Relaxed structures: P-3m1 SiTe2(0001) on R-3c CaCO3(0001)

7 cells of SiTe2(0001) on 4 of CaCO3(0001), with [1-540] along [1-210]; the film is strained by +0.0% and +0.0% in the plane and +0.3% along its normal. The learned potential PET-MAD placed the film on the substrate, for up to three pairs of terminations. DFT then relaxed up to 6 Å on each side of the interface, with the rest of the substrate held and the rest of the film rigid, and the same atoms of each slab alone.

The interface (28 C, 28 Ca, 84 O, 14 Si and 28 Te atoms), relaxed in r2SCAN+rVV10:
182
Lattice="-10.0129 0 0 5.0064 -8.6714 0 0 0 44.8" pbc="T T F"
Ca -0.009 -5.676 7.018
Ca -2.512 -1.34 7.018
O -0.975 -7.702 7.057
O -3.478 -3.366 7.057
O -2.382 -6.046 7.378
O -4.885 -1.711 7.378
O 3.72 -7.646 7.533
C -2.137 -7.304 7.503
O 1.216 -3.31 7.533
C -4.64 -2.968 7.503
O 1.543 -8.08 7.646
C 2.522 -7.225 7.612
O 2.207 -5.974 7.594
O -0.96 -3.744 7.646
C 0.018 -2.89 7.612
O -0.296 -1.639 7.594
O -2.88 -8.118 8.115
O -5.383 -3.783 8.115
Ca -4.856 -8.603 9.049
Ca -2.757 -4.474 8.977
Ca -7.36 -4.267 9.049
Ca -5.26 -0.138 8.977
O 0.649 -6.951 10.331
O -1.286 -5.86 10.26
C 0.004 -5.836 10.33
O -1.854 -2.615 10.331
O -3.79 -1.525 10.26
C -2.499 -1.5 10.33
O 0.634 -4.717 10.382
O -1.869 -0.382 10.382
O -6.3 -5.789 10.483
O -8.803 -1.453 10.483
O -4.4 -6.931 10.555
C -5.022 -5.808 10.566
O -6.903 -2.595 10.555
C -7.525 -1.472 10.566
O -4.346 -4.724 10.653
O -6.85 -0.388 10.653
Ca -2.503 -7.226 11.841
Ca 2.503 -7.226 11.841
Ca -5.006 -2.89 11.841
Ca 0 -2.89 11.841
O -0.645 -7.553 13.24
O 4.361 -7.553 13.24
O -3.149 -5.454 13.24
O 1.858 -5.454 13.24
O -6.219 -4.336 13.24
C -2.503 -4.336 13.24
O -1.212 -4.336 13.24
C 2.503 -4.336 13.24
O -3.149 -3.218 13.24
O 1.858 -3.218 13.24
O -5.652 -1.118 13.24
O -0.645 -1.118 13.24
O -8.722 0 13.24
C -5.006 0 13.24
O -3.716 0 13.24
C 0 0 13.24
Ca -5.006 -5.781 14.638
Ca 0 -5.781 14.638
Ca -7.51 -1.445 14.638
Ca -2.503 -1.445 14.638
O -1.858 -8.344 16.037
O 3.149 -8.344 16.037
O -3.794 -7.226 16.037
C -2.503 -7.226 16.037
O 1.212 -7.226 16.037
C 2.503 -7.226 16.037
O -1.858 -6.108 16.037
O 3.149 -6.108 16.037
O -4.361 -4.008 16.037
O 0.645 -4.008 16.037
O -6.297 -2.89 16.037
C -5.006 -2.89 16.037
O -1.291 -2.89 16.037
C 0 -2.89 16.037
O -4.361 -1.773 16.037
O 0.645 -1.773 16.037
Ca -2.503 -4.336 17.436
Ca 2.503 -4.336 17.436
Ca -5.006 0 17.436
Ca 0 0 17.436
O -5.652 -6.899 18.834
O -0.645 -6.899 18.834
C -5.006 -5.781 18.834
O -3.716 -5.781 18.834
C 0 -5.781 18.834
O 1.291 -5.781 18.834
O -5.652 -4.663 18.834
O -0.645 -4.663 18.834
O -8.155 -2.563 18.834
O -3.149 -2.563 18.834
C -7.51 -1.445 18.834
O -6.219 -1.445 18.834
C -2.503 -1.445 18.834
O -1.212 -1.445 18.834
O -8.155 -0.327 18.834
O -3.149 -0.327 18.834
Ca 2.47 -7.207 20.15
Ca -0.072 -2.937 20.248
Ca -2.458 -7.187 20.29
Ca -4.945 -2.916 20.297
O -6.832 -5.405 21.436
O 3.699 -8.562 21.506
O 0.611 -7.573 21.529
C -7.473 -4.299 21.537
C 4.978 -8.652 21.557
O 1.253 -4.296 21.602
O -6.834 -3.188 21.588
O 0.518 -1.143 21.551
O -4.312 -7.598 21.652
O -1.713 -5.393 21.716
O -6.302 -0.038 21.73
C -5.015 -0.022 21.671
O -3.745 -4.45 21.758
C -2.46 -4.346 21.775
O -4.347 -1.12 21.774
O -1.908 -3.175 21.885
Ca -7.736 -1.522 22.964
Ca -5.282 -5.982 23.101
Ca 0.339 -5.835 23.105
Ca -2.368 -1.134 23.169
O 2.492 -5.976 24.118
O 3.686 -7.855 24.215
C 2.57 -7.241 24.241
O 1.466 -7.948 24.295
O -1.219 -6.882 24.438
O -3.383 -6.396 24.412
O -4.972 -4.144 24.445
O 0.964 -2.597 24.375
O -6.119 -2.222 24.397
C -2.454 -7.269 24.465
C -5.039 -2.881 24.493
O -2.671 -8.52 24.607
C -0.165 -3.074 24.593
O -0.355 -4.359 24.711
O -1.232 -2.347 24.735
O -3.938 -2.208 24.716
Ca -2.63 -4.224 24.78
Ca -5.346 -0.212 25.158
Te -4.57 -8.008 27.854
Te -0.985 -6.744 27.918
Te 2.567 -5.52 27.873
Te -3.844 -4.26 27.927
Te -0.275 -3.044 27.942
Te -6.723 -1.784 27.9
Te -3.131 -0.555 27.905
Si -2.42 -8.395 29.49
Si 1.18 -7.166 29.51
Si -5.286 -5.965 29.469
Si 1.867 -3.492 29.532
Si -4.566 -2.175 29.514
Si -0.934 -0.978 29.525
Si -1.696 -4.654 29.565
Te 3.348 -7.582 31.112
Te -3.117 -6.332 31.11
Te -5.951 -3.87 31.091
Te -2.399 -2.598 31.144
Te -8.797 -1.382 31.126
Te -5.256 -0.128 31.125
Te 0.485 -5.12 31.154
Te -4.605 -8.092 34.623
Te -1.029 -6.853 34.623
Te 2.547 -5.614 34.623
Te -3.89 -4.375 34.623
Te -0.314 -3.137 34.623
Te -6.751 -1.898 34.623
Te -3.175 -0.659 34.623
Si -2.463 -8.499 36.25
Si 1.113 -7.26 36.25
Si -5.324 -6.021 36.25
Si -1.748 -4.783 36.25
Si 1.828 -3.544 36.25
Si -4.609 -2.305 36.25
Si -1.033 -1.066 36.25
Te 3.261 -7.671 37.864
Te -3.175 -6.432 37.864
Te 0.401 -5.193 37.864
Te -6.036 -3.954 37.864
Te -2.46 -2.716 37.864
Te -8.897 -1.477 37.864
Te -5.321 -0.238 37.864

The strained slab of P-3m1 SiTe2(0001) alone (14 Si and 28 Te atoms), relaxed in r2SCAN+rVV10:
42
Lattice="-10.0129 0 0 5.0064 -8.6714 0 0 0 23.04" pbc="T T F"
Te -4.585 -7.959 6.542
Te -1.009 -6.72 6.542
Te 2.567 -5.481 6.542
Te -3.87 -4.242 6.542
Te -0.294 -3.003 6.542
Te -6.73 -1.765 6.542
Te -3.154 -0.526 6.542
Si -2.424 -8.374 8.146
Si 1.152 -7.136 8.146
Si -5.284 -5.897 8.146
Si -1.709 -4.658 8.146
Si 1.867 -3.419 8.146
Si -4.569 -2.18 8.146
Si -0.993 -0.942 8.146
Te 3.323 -7.543 9.754
Te -3.114 -6.304 9.754
Te 0.462 -5.066 9.754
Te -5.975 -3.827 9.754
Te -2.399 -2.588 9.754
Te -8.835 -1.349 9.754
Te -5.259 -0.111 9.754
Te -4.581 -7.995 13.17
Te -1.005 -6.757 13.17
Te 2.571 -5.518 13.17
Te -3.866 -4.279 13.17
Te -0.29 -3.04 13.17
Te -6.727 -1.802 13.17
Te -3.15 -0.563 13.17
Si -2.439 -8.403 14.797
Si 1.137 -7.164 14.797
Si -5.299 -5.925 14.797
Si -1.723 -4.686 14.797
Si 1.853 -3.447 14.797
Si -4.584 -2.209 14.797
Si -1.008 -0.97 14.797
Te 3.286 -7.574 16.411
Te -3.151 -6.336 16.411
Te 0.425 -5.097 16.411
Te -6.012 -3.858 16.411
Te -2.436 -2.619 16.411
Te -8.872 -1.381 16.411
Te -5.296 -0.142 16.411

The interface (28 C, 28 Ca, 84 O, 14 Si and 28 Te atoms), relaxed in r2SCAN+rVV10:
182
Lattice="-10.0129 0 0 5.0064 -8.6714 0 0 0 44.8" pbc="T T F"
O -1.289 -7.001 6.574
O -3.792 -2.665 6.574
C -2.481 -7.444 6.67
O -5.22 -4.378 6.686
C -4.984 -3.108 6.67
O -7.723 -0.042 6.686
O -3.483 -6.641 6.859
O -5.986 -2.305 6.859
Ca -2.85 -4.539 7.63
Ca -5.353 -0.203 7.63
Ca -4.689 -8.437 7.886
Ca -7.192 -4.101 7.886
O 0.706 -4.651 8.832
O -1.798 -0.315 8.832
O 0.56 -6.883 9.01
C -0.003 -5.729 8.994
O -1.943 -2.547 9.01
C -2.506 -1.393 8.994
O -6.343 -5.82 9.16
O -1.275 -5.609 9.173
O -8.847 -1.484 9.16
O -3.778 -1.274 9.173
C -5.07 -5.79 9.354
O -4.438 -4.677 9.363
C -7.573 -1.455 9.354
O -6.941 -0.341 9.363
O -4.442 -6.893 9.519
O -6.945 -2.558 9.519
Ca 2.434 -7.308 10.487
Ca -0.069 -2.973 10.487
Ca -2.427 -7.146 10.633
Ca -4.93 -2.81 10.633
O -0.645 -7.553 11.994
O 4.361 -7.553 11.994
O -3.149 -5.454 11.994
O 1.858 -5.454 11.994
O -6.219 -4.336 11.994
C -2.503 -4.336 11.994
O -1.212 -4.336 11.994
C 2.503 -4.336 11.994
O -3.149 -3.218 11.994
O 1.858 -3.218 11.994
O -5.652 -1.118 11.994
O -0.645 -1.118 11.994
O -8.722 0 11.994
C -5.006 0 11.994
O -3.716 0 11.994
C 0 0 11.994
Ca -5.006 -5.781 13.393
Ca 0 -5.781 13.393
Ca -7.51 -1.445 13.393
Ca -2.503 -1.445 13.393
O -1.858 -8.344 14.791
O 3.149 -8.344 14.791
O -3.794 -7.226 14.791
C -2.503 -7.226 14.791
O 1.212 -7.226 14.791
C 2.503 -7.226 14.791
O -1.858 -6.108 14.791
O 3.149 -6.108 14.791
O -4.361 -4.008 14.791
O 0.645 -4.008 14.791
O -6.297 -2.89 14.791
C -5.006 -2.89 14.791
O -1.291 -2.89 14.791
C 0 -2.89 14.791
O -4.361 -1.773 14.791
O 0.645 -1.773 14.791
Ca -2.503 -4.336 16.19
Ca 2.503 -4.336 16.19
Ca -5.006 0 16.19
Ca 0 0 16.19
O -5.652 -6.899 17.588
O -0.645 -6.899 17.588
C -5.006 -5.781 17.588
O -3.716 -5.781 17.588
C 0 -5.781 17.588
O 1.291 -5.781 17.588
O -5.652 -4.663 17.588
O -0.645 -4.663 17.588
O -8.155 -2.563 17.588
O -3.149 -2.563 17.588
C -7.51 -1.445 17.588
O -6.219 -1.445 17.588
C -2.503 -1.445 17.588
O -1.212 -1.445 17.588
O -8.155 -0.327 17.588
O -3.149 -0.327 17.588
Ca -2.503 -7.226 18.987
Ca 2.503 -7.226 18.987
Ca -5.006 -2.89 18.987
Ca 0 -2.89 18.987
O -4.402 -7.576 20.283
O -6.851 -5.416 20.29
C 2.483 -4.325 20.309
O -6.926 -3.194 20.269
O -4.252 -1.04 20.287
O -1.291 -0.073 20.301
C -0.01 -0.033 20.319
C 0.053 -8.639 20.415
O -1.802 -5.428 20.371
O 1.2 -4.363 20.368
O -3.727 -4.298 20.381
C -2.44 -4.314 20.44
O -9.349 -1.126 20.369
O -6.242 -0.014 20.399
O 0.662 -7.506 20.555
O -1.784 -3.211 20.572
Ca -5.022 -5.813 21.625
Ca -7.555 -1.524 21.754
Ca 0.02 -5.651 21.91
Ca -2.465 -1.353 21.876
O -5.412 -1.712 22.708
O 3.744 -7.376 22.871
O -3.072 -6.112 22.898
O -5.643 -3.922 22.858
C -4.913 -2.87 22.944
O -3.106 -8.336 23.089
C -2.456 -7.229 23.075
C 2.512 -7.256 23.222
O 1.936 -6.109 23.248
O 1.224 -3.054 23.15
O -1.181 -7.215 23.25
O -3.665 -2.944 23.265
C -0.037 -2.937 23.395
O -0.618 -1.788 23.365
O 1.863 -8.335 23.533
O -0.72 -4.015 23.637
Ca -5.191 -0.263 24.457
Ca -4.955 -8.45 24.581
Ca -2.774 -4.598 24.604
Ca -7.188 -4.258 24.564
O -6.688 -2.075 25.165
O -6.188 -6.361 25.446
O -3.958 -6.48 25.507
C -5.044 -5.784 25.514
O -4.965 -4.495 25.52
C -7.464 -1.123 25.601
O -8.721 -1.305 25.727
O -1.901 -8.662 25.863
Te 0.446 -6.863 28.428
Te -2.415 -4.402 28.421
Te -5.283 -1.932 28.442
Te -1.679 -0.635 28.432
Te -3.193 -8.065 28.508
Te 1.207 -3.183 28.459
Te -5.991 -5.621 28.584
Si -0.98 -8.526 30.033
Si -0.231 -4.797 30.026
Si -3.116 -2.316 30.007
Si 2.61 -7.28 30.106
Si -6.686 -3.573 30.137
Si 0.477 -1.069 30.083
Si -3.841 -6.08 30.17
Te -0.939 -2.737 31.618
Te -3.815 -0.256 31.641
Te -1.623 -6.438 31.666
Te 1.888 -5.229 31.719
Te -4.456 -3.951 31.702
Te -7.35 -1.493 31.691
Te -5.269 -7.723 31.766
Te -3.145 -8.205 35.185
Te 0.431 -6.966 35.185
Te -6.006 -5.728 35.185
Te -2.43 -4.489 35.185
Te 1.146 -3.25 35.185
Te -5.29 -2.011 35.185
Te -1.714 -0.773 35.185
Si -1.003 -8.613 36.812
Si 2.573 -7.374 36.812
Si -3.863 -6.135 36.812
Si -0.287 -4.896 36.812
Si -6.724 -3.657 36.812
Si -3.148 -2.419 36.812
Si 0.428 -1.18 36.812
Te -5.291 -7.784 38.426
Te -1.715 -6.545 38.426
Te 1.861 -5.307 38.426
Te -4.576 -4.068 38.426
Te -1 -2.829 38.426
Te -7.437 -1.59 38.426
Te -3.861 -0.352 38.426
